Relaxed point defects in BiAsO3 (P21/c)

Each is one defect in a periodic cell, named by the atoms that it adds and removes. Nearby atoms may have rearranged, and its site needn't be the most stable one. Unless it was free, the lattice is the bulk crystal's, which may come from another functional.

One O vacancy (As16Bi16O47, charge -2), loosely relaxed in HSE06:
79
Lattice="8.4493 0 -5.4306 -1.0143 0 -10.8117 0 12.3339 0" pbc="T T T"
O 6.871 11.193 -15.085
As 5.147 11.305 -14.735
O 6.16 5.535 -14.59
Bi 7.057 2.048 -14.52
Bi 5.312 7.933 -14.422
O 3.794 3.997 -13.714
O 5.015 9.964 -13.59
O 7.279 8.114 -13.485
Bi 5.828 4.217 -12.817
O 4.892 7.175 -12.425
As 5.896 0.651 -12.32
As 3.167 7.11 -12.059
O 4.114 0.713 -12.026
As 7.687 7.146 -12.038
Bi 3.266 10.502 -11.765
Bi 7.694 10.475 -11.803
O 1.709 1.921 -11.009
O 6.163 1.855 -10.981
O 3.027 8.472 -10.924
O 7.605 8.486 -10.865
O 3.811 3.811 -10.783
O 5.219 10.299 -10.76
O 0.816 10.448 -10.841
O -0.615 4.019 -10.71
Bi 3.654 1.745 -10.108
O 7.373 11.379 -9.809
O 2.87 11.544 -9.828
As 3.88 5.19 -9.7
As -0.562 5.38 -9.622
As 5.656 11.32 -9.371
As 1.143 11.422 -9.383
O 2.164 5.345 -9.227
O 6.572 5.285 -9.172
Bi 1.315 8.051 -9.054
Bi 5.805 8.004 -9.048
O 3.327 8.05 -8.166
O 5.673 10.007 -8.184
O 1.207 10.064 -8.24
O 1.944 2.423 -8.064
O 4.212 4.364 -8.148
O -0.175 4.554 -8.079
O 7.794 7.985 -8.149
O 6.365 2.345 -7.902
Bi 1.863 4.441 -7.254
Bi 6.2 4.403 -7.197
O 5.396 7.09 -7.05
As 1.775 1.014 -7.016
O 0.961 7.183 -7.022
As 6.27 1.036 -6.717
O 0.023 1.057 -6.672
As 3.67 7.171 -6.661
As 8.144 7.147 -6.613
O 4.51 0.919 -6.448
Bi 3.756 10.549 -6.319
Bi 8.28 10.609 -6.33
O 3.605 8.528 -5.532
O 8.115 8.493 -5.497
O 1.301 10.582 -5.519
O 2.059 1.76 -5.427
O 4.067 3.814 -5.408
O 5.74 10.482 -5.433
O -0.12 3.824 -5.268
O 6.421 2 -5.199
Bi -0.299 1.783 -4.583
Bi 4.049 1.834 -4.485
O 3.382 11.427 -4.346
As 4.237 5.094 -4.174
As -0.15 5.186 -4.147
As 1.646 11.349 -3.957
O 2.582 5.232 -3.618
Bi 1.786 7.901 -3.583
O 1.611 9.956 -2.866
O 2.014 2.259 -2.661
O 3.783 7.987 -2.742
O 0.126 4.339 -2.608
Bi 2.063 4.159 -1.603
O 1.423 7.072 -1.593
As 2.187 0.864 -1.536
O 0.546 0.564 -1.097
